Relaxed point defects in NiVPd (Pmmn)

Each is one defect in a periodic cell, named by the atoms that it adds and removes. Nearby atoms may have rearranged, and its site needn't be the most stable one. Unless it was free, the lattice is the bulk crystal's, which may come from another functional.

One Ni vacancy (Ni23Pd24V24, net moment 0.4 μB), relaxed in r2SCAN:
71
Lattice="-5.2989 0.0119 8.0258 -5.2989 0.0119 -8.0258 -7.9244 -10.848 0" pbc="T T T"
Ni -9.917 -6.303 -7.452
Ni -7.284 -2.713 -7.452
V -11.224 -8.141 -6.22
V -8.601 -4.508 -6.184
V -5.978 -0.876 -6.22
Pd -12.563 -9.932 -4.883
Pd -9.923 -6.331 -4.817
Pd -7.279 -2.685 -4.817
Pd -8.59 -8.159 -3.173
Pd -13.891 -8.135 -3.193
Pd -11.243 -8.141 -3.194
Pd -11.251 -4.504 -3.202
Pd -8.601 -4.508 -3.193
Pd -5.95 -4.512 -3.202
Pd -8.611 -0.857 -3.173
Pd -5.958 -0.875 -3.194
Pd -3.31 -0.881 -3.193
V -15.204 -9.926 -1.808
V -12.563 -9.932 -1.804
V -9.922 -9.938 -1.808
V -12.571 -6.305 -1.83
V -9.921 -6.322 -1.822
V -7.272 -6.331 -1.821
V -9.929 -2.685 -1.821
V -7.28 -2.694 -1.822
V -4.631 -2.711 -1.83
Ni -13.883 -8.104 -0.561
Ni -11.248 -8.11 -0.559
Ni -11.247 -4.499 -0.566
Ni -8.601 -4.508 -0.562
Ni -5.955 -4.517 -0.566
Ni -5.953 -0.906 -0.559
Ni -3.318 -0.912 -0.561
Ni -8.593 -8.149 -0.539
Ni -8.609 -0.867 -0.539
Ni -15.164 -9.925 0.562
Ni -12.563 -9.932 0.573
Ni -9.962 -9.939 0.562
Ni -12.57 -6.297 0.573
Ni -9.925 -6.305 0.575
Ni -7.273 -6.329 0.564
Ni -9.928 -2.687 0.564
Ni -7.277 -2.711 0.575
Ni -4.632 -2.719 0.573
V -13.885 -8.112 1.828
V -11.249 -8.117 1.829
V -8.608 -8.148 1.804
V -11.244 -4.497 1.839
V -8.601 -4.508 1.838
V -5.958 -4.519 1.839
V -8.593 -0.868 1.804
V -5.953 -0.899 1.829
V -3.316 -0.904 1.828
Pd -15.219 -9.927 3.183
Pd -12.563 -9.932 3.205
Pd -9.907 -9.937 3.183
Pd -12.571 -6.316 3.216
Pd -9.92 -6.335 3.207
Pd -7.272 -6.344 3.192
Pd -9.929 -2.672 3.192
Pd -7.281 -2.681 3.207
Pd -4.631 -2.7 3.216
Pd -8.601 -4.508 4.816
Pd -11.245 -8.153 4.855
Pd -5.957 -0.863 4.855
V -9.922 -6.32 6.2
V -7.28 -2.696 6.2
V -12.563 -9.932 6.36
Ni -11.245 -8.145 7.488
Ni -8.601 -4.508 7.457
Ni -5.957 -0.871 7.488
